Relaxed surfaces of ZrNi4As2 (P42/mnm)

Miller indices refer to the conventional cell with roughly a = 6.9 Å, c = 3.7 Å. A slab's termination, or an adsorbate's site, needn't be the most stable one. Unless it was free, the lattice is the bulk crystal's, which may come from another functional.

A (211) slab (20 As, 40 Ni and 10 Zr atoms), relaxed in LDA:
70
Lattice="7.8426 0 0 -3.4493 9.4966 0 0 0 26.0687" pbc="T T F"
As 3.911 1.91 7.515
Ni 1.596 9.412 7.707
As -0.038 1.421 7.781
Ni 2.879 6.975 8.145
Ni 1.83 2.693 8.178
As 0.702 7.418 8.28
Ni 1.345 5.177 8.371
Ni -0.428 3.609 8.451
Zr 4.289 4.455 8.491
Zr -1.208 9.378 8.455
Ni -0.999 5.941 8.57
As 4.987 7.212 8.756
Ni 5.807 1.786 8.973
Ni 3.661 9.146 9.051
Ni 3.501 2.006 9.879
Ni 1.269 9.26 10.042
As 2.172 3.925 10.065
As 6.092 3.639 10.317
Ni 0.115 4.947 10.507
Ni -0.273 7.421 10.485
Zr 0.443 1.893 10.623
Zr 2.643 6.705 10.625
Ni 5.58 5.899 10.673
Ni -2.67 8.327 10.85
As 2.673 0.15 11.066
Ni 4.07 4.039 11.337
As 3.157 9.356 11.33
Ni 5.352 1.794 11.482
Ni 1.707 4.258 12.272
Ni 2.976 2.042 12.362
As 0.48 6.224 12.355
As 4.42 5.881 12.684
Ni -1.549 7.217 12.757
Ni 1.413 0.192 12.985
Zr -1.253 4.14 13.034
Zr 0.944 8.889 13.034
Ni 3.925 8.089 13.083
Ni 6.886 1.064 13.312
As 0.917 2.399 13.385
As 4.857 2.056 13.714
Ni 2.361 6.239 13.706
Ni 3.63 4.022 13.797
Ni -0.015 6.486 14.587
Ni 1.267 4.242 14.732
As -1.269 8.421 14.739
As 2.664 8.13 15.002
Ni -3.284 9.45 15.219
Zr 2.694 1.575 15.443
Ni -0.242 2.382 15.396
Zr 4.894 6.388 15.445
Ni 5.61 0.86 15.584
Ni 5.222 3.333 15.562
As -0.755 4.641 15.751
As 3.165 4.355 16.004
Ni 0.619 8.517 16.026
Ni 1.836 6.274 16.189
Ni -1.773 8.631 17.018
Ni -0.47 6.494 17.096
As 0.35 1.068 17.313
Ni 6.336 2.34 17.499
Zr 1.048 3.826 17.578
Ni 5.765 4.671 17.618
Zr 3.096 8.399 17.614
Ni 3.992 3.104 17.697
As 4.636 0.862 17.789
Ni 2.458 1.305 17.924
Ni 3.507 5.587 17.891
As -2.468 6.859 18.288
Ni 0.292 8.365 18.361
As 1.426 6.371 18.554

A (221) slab (24 As, 48 Ni and 12 Zr atoms), relaxed in LDA with the first 30 atoms held:
84
Lattice="9.7959 0 0 4.898 8.837 0 0 0 26.9603" pbc="T T F"
As 4.898 1.884 11.307
Zr 9.796 6.122 11.577
As 9.796 1.524 11.847
Ni 8.549 3.41 12.332
Ni 11.042 3.41 12.332
Ni 2.132 1.037 12.578
Ni 7.664 1.037 12.578
Ni 7.03 5.431 12.614
Ni 12.562 5.431 12.614
Zr 4.898 7.653 12.596
As 7.671 7.653 12.596
As 11.92 7.653 12.596
Ni 3.651 3.059 12.86
Ni 6.145 3.059 12.86
As 4.898 4.945 13.345
Zr 4.898 0.346 13.615
As 9.796 4.585 13.885
Ni 8.549 6.471 14.371
Ni 11.042 6.471 14.371
As 2.773 1.877 14.634
As 7.022 1.877 14.634
Zr 9.796 1.877 14.634
Ni 7.664 4.099 14.616
Ni 11.928 4.099 14.616
Ni 7.03 8.493 14.653
Ni 12.562 8.493 14.653
Ni 3.651 6.12 14.898
Ni 6.145 6.12 14.898
As 4.898 8.006 15.384
Zr 4.898 3.408 15.654
As 4.898 4.317 7.681
Zr 4.898 8.693 7.885
As 2.068 1.603 8.305
As 7.728 1.603 8.305
Ni 3.631 6.168 8.386
Ni 6.165 6.168 8.386
Ni 2.858 3.77 8.551
Ni 6.938 3.77 8.551
Ni 7.562 8.202 8.583
Ni 12.03 8.202 8.583
Zr 4.898 1.651 8.678
Ni 8.548 5.808 8.896
Ni 11.044 5.808 8.896
As 9.796 7.719 8.947
Zr 9.796 3.082 9.542
As 4.898 7.235 9.981
Ni 1.249 0.369 10.279
Ni 8.547 0.369 10.279
Ni 2.729 2.303 10.542
Ni 7.067 2.303 10.542
Zr 4.898 4.558 10.545
As 7.659 4.563 10.559
As 11.933 4.563 10.559
Ni 7.067 6.832 10.573
Ni 12.525 6.832 10.573
Ni 8.574 8.797 10.773
Ni 11.017 8.797 10.773
As 9.796 7.673 15.884
Ni 3.68 0.755 16.433
Ni 6.116 0.755 16.433
Ni 2.017 2.695 16.637
Ni 7.779 2.695 16.637
Ni 7.652 7.218 16.631
Ni 11.94 7.218 16.631
Zr 9.796 4.898 16.705
As 7.055 4.966 16.654
As 12.537 4.966 16.654
Ni 1.271 0.318 16.917
Ni 8.525 0.318 16.917
As 9.796 2.038 17.7
Zr 4.898 6.464 17.678
As 4.898 1.844 18.27
Ni 3.658 3.759 18.286
Ni 6.138 3.759 18.286
Zr 9.796 7.927 18.526
Ni 2.682 1.386 18.575
Ni 7.114 1.386 18.575
Ni 7.765 5.82 18.648
Ni 11.827 5.82 18.648
Ni 8.507 3.535 18.787
Ni 11.085 3.535 18.787
As 6.993 7.979 18.798
As 12.599 7.979 18.798
As 9.796 5.309 19.57

A (110) slab (12 As, 24 Ni and 6 Zr atoms), relaxed in LDA with the first 14 atoms held:
42
Lattice="3.6777 0 0 0 9.7959 0 0 0 28.4473" pbc="T T F"
Ni 0 2.766 12.398
Ni 0 7.03 12.398
Ni 1.839 1.247 13.283
As 0 4.898 13.276
Ni 1.839 8.549 13.283
As 0 0 13.925
Ni 1.839 3.651 13.917
Ni 1.839 6.145 13.917
Ni 0 2.132 14.803
Ni 0 7.664 14.803
Zr 1.839 0 16.049
As 1.839 2.773 16.049
Zr 0 4.898 16.049
As 1.839 7.022 16.049
Ni 0 2.217 7.78
Ni 0 7.579 7.78
As 0 0 8.198
As 0 4.898 8.386
Ni 1.839 3.628 8.558
Ni 1.839 6.168 8.558
Ni 1.839 1.232 9.037
Ni 1.839 8.564 9.037
Ni 0 2.957 9.971
Ni 0 6.839 9.971
Zr 0 0 11.117
As 1.839 2.118 11.147
Zr 1.839 4.898 11.116
As 1.839 7.677 11.147
Ni 0 2.15 17.311
Ni 0 7.646 17.311
As 0 0 18.112
Ni 1.839 3.615 18.225
Ni 1.839 6.181 18.225
As 0 4.898 18.771
Ni 1.839 1.255 18.892
Ni 1.839 8.541 18.892
Ni 0 2.754 19.827
Ni 0 7.042 19.827
Zr 0 0 20.722
Zr 1.839 4.898 20.673
As 1.839 2.141 21.141
As 1.839 7.655 21.141

A (210) slab (32 As, 64 Ni and 16 Zr atoms), relaxed in LDA:
112
Lattice="3.6777 0 0 0 30.9774 0 0 0 27.391" pbc="T T F"
Ni 1.839 23.146 7.881
Zr 1.839 29.276 7.974
Ni 1.839 7.336 8.056
As 0 8.571 8.11
As 0 24.379 8.104
Ni 0 11.323 8.243
Ni 0 27.317 8.221
As 1.839 1.074 8.289
As 1.839 16.678 8.281
Ni 1.839 25.677 8.388
Ni 1.839 9.787 8.569
Ni 0 21.975 8.791
Ni 0 6.259 9.005
Zr 0 18.543 9.125
As 0 13.322 9.243
Ni 0 15.658 9.238
Zr 0 2.967 9.318
As 1.839 20.66 9.255
Ni 0 0.154 9.393
As 1.839 5.012 9.488
Ni 1.839 11.891 9.741
As 0 28.86 9.885
Ni 1.839 27.479 9.953
Ni 0 9.928 10.112
Ni 0 25.689 10.071
Ni 1.839 14.291 10.323
Zr 1.839 23.35 10.415
Zr 1.839 7.659 10.648
Ni 1.839 16.732 10.609
Ni 1.839 1.28 10.722
Ni 1.839 29.874 10.714
Ni 0 20.79 10.879
Ni 0 5.237 11.169
Ni 1.839 19.154 11.259
As 1.839 10.341 11.449
Ni 1.839 3.62 11.527
As 0 17.705 11.62
As 1.839 25.885 11.559
Ni 0 15.379 11.723
As 0 2.209 11.841
Zr 0 12.394 12.013
Ni 0 30.915 12.043
As 0 22.59 12.393
Zr 0 27.857 12.398
Ni 0 9.337 12.475
Ni 0 24.9 12.463
Ni 1.839 21.216 12.589
As 0 7.019 12.693
As 1.839 14.378 12.672
Ni 1.839 5.657 12.884
Ni 0 19.527 12.993
As 1.839 29.884 13.028
Ni 0 3.983 13.299
Ni 1.839 23.539 13.524
Ni 1.839 8.048 13.648
Zr 1.839 17.024 13.574
Ni 1.839 10.538 13.743
Zr 1.839 1.562 13.817
Ni 1.839 26.025 13.867
Ni 0 14.604 14.092
As 1.839 19.68 14.363
Ni 0 30.037 14.398
Ni 1.839 12.93 14.507
As 1.839 4.209 14.719
As 0 11.567 14.698
Ni 1.839 28.348 14.802
Ni 0 9.25 14.916
Ni 0 24.664 14.928
Zr 0 21.707 14.993
As 0 26.973 14.998
Ni 0 18.649 15.348
Zr 0 6.192 15.377
As 0 16.378 15.55
Ni 0 3.208 15.668
As 0 0.881 15.771
As 1.839 23.679 15.832
As 1.839 8.246 15.942
Ni 1.839 14.967 15.864
Ni 1.839 30.41 16.132
Ni 0 13.349 16.222
Ni 0 28.774 16.512
Zr 1.839 10.928 16.743
Ni 1.839 17.307 16.669
Ni 1.839 19.69 16.677
Ni 1.839 1.854 16.782
Zr 1.839 26.214 16.976
Ni 1.839 4.296 17.068
Ni 0 8.659 17.279
Ni 0 23.875 17.32
Ni 1.839 22.085 17.438
As 0 20.704 17.506
Ni 1.839 6.696 17.65
As 1.839 13.574 17.903
Ni 0 18.432 17.998
As 0 5.265 18.147
Zr 0 15.62 18.073
As 1.839 28.904 18.136
Ni 0 2.929 18.153
Zr 0 0.043 18.266
Ni 0 12.327 18.385
Ni 0 27.589 18.6
Ni 1.839 8.799 18.822
Ni 1.839 23.887 19.003
As 1.839 1.908 19.11
Ni 0 7.264 19.148
As 1.839 17.512 19.102
Ni 0 22.247 19.17
As 0 10.015 19.281
Ni 1.839 11.25 19.335
As 0 25.185 19.287
Zr 1.839 20.288 19.417
Ni 1.839 26.418 19.51

A (201) slab (20 As, 40 Ni and 10 Zr atoms), relaxed in LDA:
70
Lattice="6.9268 0 0 0 10.1036 0 0 0 27.3032" pbc="T T F"
As 5.49 3.072 7.715
Ni 5.911 0.833 7.78
As 1.689 7.745 7.939
Ni 6.436 8.284 7.97
Zr 6.77 5.502 8.255
Ni 1.079 10.031 8.518
Ni 0.652 2.306 8.564
As 4.683 9.39 8.816
Ni 4.127 4.552 8.878
Ni 4.548 7.074 8.877
As 1.959 4.028 9.188
Zr 3.507 1.717 9.299
Ni 2.353 6.262 9.596
Ni 2.75 8.682 9.771
Ni 6.334 0.862 10.1
Ni 5.904 3.36 10.061
Zr 6.904 8.077 10.449
As 5.363 5.61 10.462
As 1.554 0.322 10.697
Ni 1.138 2.604 10.942
Ni 0.642 5.053 10.929
Ni 4.506 9.749 11.166
Ni 4.054 7.28 11.333
As 4.975 1.911 11.623
Zr 3.384 4.293 11.755
As 1.922 6.7 11.887
Ni 2.853 1.368 12.246
Ni 2.384 8.938 12.25
Ni 6.29 3.6 12.523
Ni 5.874 6.123 12.606
As 5.434 8.376 12.817
Zr 0.02 0.598 13.031
As 1.465 2.969 13.21
Ni 1.1 5.232 13.456
Ni 0.633 7.729 13.534
Ni 4.563 2.37 13.847
Ni 4.096 9.977 13.769
As 4.928 4.633 14.094
Zr 3.483 7.005 14.272
As 1.971 9.33 14.486
Ni 2.411 1.48 14.697
Ni 2.826 4.003 14.78
Ni 6.316 6.234 15.057
Ni 5.847 8.768 15.054
As 5.386 0.903 15.417
Zr 6.847 3.31 15.549
As 1.512 5.691 15.68
Ni 0.59 0.323 15.971
Ni 1.042 7.957 16.138
Ni 4.105 2.55 16.375
Ni 4.601 4.998 16.361
As 5.017 7.28 16.606
As 1.899 1.992 16.841
Zr 3.44 9.63 16.854
Ni 2.441 4.243 17.242
Ni 2.87 6.74 17.203
Ni 6.213 9.024 17.532
Ni 5.816 1.341 17.708
Zr 0.044 5.886 18.004
As 5.422 3.574 18.116
Ni 1.085 0.528 18.426
Ni 0.663 3.05 18.426
As 1.22 8.316 18.488
Ni 4.116 5.296 18.739
Ni 4.543 7.675 18.785
Zr 3.307 2.101 19.048
Ni 2.972 9.422 19.333
As 5.153 9.961 19.364
Ni 2.448 6.769 19.523
As 2.026 4.531 19.588
